Relaxed structures from a DFT study of the recoil ejection of F from the surface of Si(100)-(2×1), with one H on each dimer atom, then modified (H replaced by F: 3.4 per nm²)

They can include metastable forms, forms that only their symmetry keeps from distorting, and reference structures, such as a clean host or a free molecule. Many lattices were held, and may come from another functional. Learned potentials proposed many of the starting structures, and made any amorphous part.

A slab (4 F, 20 H and 56 Si atoms), relaxed in r2SCAN with the first 32 atoms held:
80
Lattice="10.8715 0 0 0 10.8715 0 0 0 24.4" pbc="T T F"
H 0.806 0.806 2.006
H 6.239 0.804 2
H 1.912 1.912 2.006
H 7.35 1.914 2
H 3.524 3.524 2.006
H 8.957 3.522 2
H 4.63 4.63 2.006
H 10.068 4.632 2
H 0.804 6.239 2
H 6.242 6.242 2.006
H 7.348 7.348 2.006
H 1.914 7.35 2
H 3.522 8.957 2
H 8.959 8.959 2.006
H 4.632 10.068 2
H 10.066 10.066 2.006
Si 0 0 2.928
Si 5.436 0 2.928
Si 2.718 2.718 2.928
Si 8.154 2.718 2.928
Si 0 5.436 2.928
Si 5.436 5.436 2.928
Si 2.718 8.154 2.928
Si 8.154 8.154 2.928
Si 4.077 1.359 4.287
Si 9.513 1.359 4.287
Si 1.359 4.077 4.287
Si 6.795 4.077 4.287
Si 4.077 6.795 4.287
Si 9.513 6.795 4.287
Si 1.359 9.513 4.287
Si 6.795 9.513 4.287
Si 8.135 0.019 5.643
Si 5.46 2.693 5.643
Si 10.847 2.743 5.643
Si 8.172 5.417 5.643
Si 2.699 5.455 5.643
Si 0.024 8.129 5.643
Si 5.411 8.178 5.643
Si 2.737 10.853 5.643
Si 1.355 1.363 6.922
Si 4.081 4.074 6.922
Si 6.791 6.799 6.922
Si 9.517 9.509 6.922
Si 6.798 1.356 7.078
Si 9.509 4.081 7.078
Si 1.363 6.791 7.078
Si 4.073 9.516 7.078
Si 0 0.001 8.242
Si 2.718 2.719 8.241
Si 5.436 5.436 8.242
Si 8.154 8.154 8.241
Si 5.436 0 8.475
Si 8.154 2.718 8.475
Si 0 5.436 8.475
Si 2.718 8.154 8.475
Si 9.587 1.296 9.726
Si 4.013 1.433 9.725
Si 1.422 4.004 9.726
Si 6.721 4.14 9.726
Si 4.151 6.732 9.726
Si 9.449 6.869 9.725
Si 6.858 9.44 9.726
Si 1.285 9.576 9.726
Si 2.204 0.514 10.919
Si 3.232 4.923 10.919
Si 7.64 5.95 10.919
Si 8.668 10.359 10.919
Si 0.499 2.219 10.953
Si 4.937 3.217 10.953
Si 5.934 7.655 10.953
Si 10.373 8.653 10.953
F 2.617 0.103 12.428
H 0.136 2.581 12.35
H 5.299 2.854 12.35
F 2.82 5.334 12.429
F 8.053 5.539 12.428
H 5.572 8.017 12.35
H 10.735 8.29 12.35
F 8.256 10.77 12.429
